Relaxed structures: LaScO3/La0.5Bi0.5LuO3 on La0.5Bi0.5LuO3(001)

Each layer is strained to the substrate's lattice, and an alloy is one ordered cell. In a superlattice, the layers' middles were held while the interfaces relaxed.

Bulk LaScO3, strained in its (001) plane, started from a⁻a⁻c⁻ tilts (LaScO3), relaxed in r2SCAN:
{"group": "C2/c", "cell": {"a": 9.86, "b": 5.899, "c": 5.899, "beta": 126.27}, "sites": [["La", "4e", 0, 0.2404, 0.25], ["O", "4e", 0, 0.1645, 0.75], ["O", "8f", 0.2126, 0.4439, 0.6573], ["Sc", "4c", 0.25, 0.25, 0]]}
